Relaxed surfaces of ErNi2P2 (I4/mmm)

Miller indices refer to the conventional cell with roughly a = 3.8 Å, c = 9.3 Å. A slab's termination, or an adsorbate's site, needn't be the most stable one. Unless it was free, the lattice is the bulk crystal's, which may come from another functional.

A (103) slab (6 Er, 12 Ni and 12 P atoms), relaxed in r2SCAN:
30
Lattice="3.8401 0 0 -1.92 7.3876 0 0 0 28.5045" pbc="T T F"
P 0.001 6.425 7.864
Ni 1.921 1.298 8.009
P 0.001 2.232 8.344
Er 1.921 4.392 8.284
Ni 1.921 7.274 8.747
Ni 0 5.851 10.078
P 0 3.593 10.303
Er 1.92 1.378 10.655
P 1.92 6.575 10.926
Ni 1.92 4.314 11.231
Ni 0 2.844 12.439
P 0 0.6 12.738
Er 0 5.79 13.05
P 1.92 3.578 13.361
Ni 1.92 1.344 13.632
Ni 1.92 7.248 14.872
P 1.92 5.014 15.143
Er 0 2.801 15.455
P 1.92 0.604 15.766
Ni 0 5.747 16.066
Ni 1.92 4.277 17.273
P 1.92 2.017 17.579
Er 1.92 7.213 17.85
P 0 4.999 18.202
Ni 0 2.74 18.426
Ni 1.919 1.317 19.758
Er 1.919 4.2 20.22
P -0.001 6.359 20.161
Ni 1.919 7.293 20.496
P -0.001 2.167 20.64

A (116) slab (8 Er, 16 Ni and 16 P atoms), relaxed in r2SCAN:
40
Lattice="5.4307 0 0 0 9.3678 0 0 0 25.363" pbc="T T F"
P 0 2.757 7.635
Er 0 9.361 8.112
Ni 1.189 4.564 8.233
Ni 4.241 4.564 8.233
P 0 6.455 8.232
P 2.715 0.375 8.822
Ni 1.386 2.204 9.329
Ni 4.045 2.204 9.329
Er 2.715 6.934 9.334
P 2.715 3.986 9.624
P 0 7.513 10.31
Er 0 4.565 10.713
Ni 1.365 9.275 10.668
Ni 4.066 9.275 10.668
P 0 1.653 11.007
P 2.715 5.141 11.645
Er 2.715 2.206 12.019
Ni 1.35 6.902 11.998
Ni 4.081 6.902 11.998
P 2.715 8.668 12.346
P 0 2.753 13.017
Er 0 9.215 13.344
Ni 1.365 4.519 13.365
Ni 4.065 4.519 13.365
P 0 6.28 13.718
P 2.715 0.4 14.356
Er 2.715 6.856 14.65
Ni 1.35 2.145 14.695
Ni 4.08 2.145 14.695
P 2.715 3.908 15.053
P 0 7.435 15.739
Er 0 4.487 16.029
Ni 1.33 9.217 16.034
Ni 4.101 9.217 16.034
P 0 1.678 16.541
P 2.715 4.965 17.131
Ni 1.526 6.857 17.13
Ni 3.905 6.857 17.13
Er 2.715 2.06 17.251
P 2.715 8.663 17.728

A (001) slab (6 Er, 12 Ni and 12 P atoms), relaxed in r2SCAN:
30
Lattice="3.8401 0 0 0 7.6801 0 0 0 29.1572" pbc="T T F"
Er 0 0.004 7.917
P 1.92 1.869 8.69
P 1.92 5.821 8.687
Ni 0 1.936 9.947
Ni 1.92 3.845 9.868
Ni 0 5.75 9.944
Ni 1.92 0.002 10.073
P 0 0 11.14
P 0 3.845 11.071
Er 1.92 1.94 12.243
Er 1.92 5.746 12.257
P 0 0 13.417
P 0 3.84 13.38
Ni 1.92 0.012 14.563
Ni 0 1.932 14.569
Ni 1.92 3.828 14.588
Ni 0 5.748 14.594
P 1.92 5.76 15.74
P 1.92 1.92 15.777
Er 0 0.014 16.9
Er 0 3.821 16.914
P 1.92 5.76 18.017
P 1.92 1.915 18.086
Ni 0 5.758 19.084
Ni 1.92 0.01 19.213
Ni 1.92 3.824 19.21
Ni 0 1.915 19.289
P 0 3.891 20.468
P 0 7.619 20.47
Er 1.92 5.756 21.24

A (114) slab (12 Er, 24 Ni and 24 P atoms), relaxed in r2SCAN:
60
Lattice="7.633 0 0 3.7692 10.1509 0 0 0 25.8443" pbc="T T F"
Er 0.068 0.025 7.877
P 5.269 7.93 8.427
P 8.837 9.217 8.428
P 7.268 2.651 8.453
P 3.097 4.047 8.475
Ni 1.845 2.168 8.671
Ni 6.61 9.765 8.652
Ni 8.605 4.43 8.792
Ni 7.478 7.52 8.774
Er 4.732 1.811 9.37
Er 2.793 6.864 9.367
P 7.77 5.876 10.147
Ni 6.588 3.956 10.221
P 4.456 4.612 10.174
Ni 5.617 6.534 10.204
P 2.087 0.782 10.3
P 10.135 9.665 10.294
Ni 7.575 1.392 10.392
Ni 4.66 9.044 10.381
Er 1.855 3.586 11.211
Er 7.531 8.703 11.207
Ni 5.654 0.713 12.039
P 3.514 1.362 12.044
P 6.865 2.637 12.046
Ni 4.725 3.273 11.978
Ni 3.734 5.752 11.996
P 9.188 6.388 11.984
Ni 10.37 8.297 12.043
P 4.926 7.658 12.053
Er 6.583 5.419 12.861
Er 0.861 0.32 12.983
P 8.212 3.101 13.799
P 3.93 4.377 13.8
Ni 9.423 5.025 13.805
Ni 8.476 7.593 13.801
P 6.287 8.232 13.791
Ni 7.479 10.138 13.849
Ni 2.719 2.465 13.867
P 9.658 9.502 13.86
Er 5.588 2.152 14.633
Er 3.682 7.187 14.637
Ni 7.502 4.347 15.452
P 5.357 4.956 15.545
Ni 6.553 6.846 15.464
Ni 0.856 1.783 15.623
P 8.711 6.225 15.55
Ni 5.596 9.355 15.64
P 2.988 1.127 15.67
P 11.076 10.014 15.698
Er 2.711 3.928 16.475
Er 8.42 9.026 16.478
Ni 6.472 1.309 17.052
Ni 3.735 8.37 17.07
Ni 5.599 3.571 17.173
Ni 4.603 6.125 17.192
P 4.347 1.691 17.369
P 7.808 3.088 17.391
P 10.009 6.672 17.416
P 5.944 7.959 17.417
Er 7.376 5.714 17.968
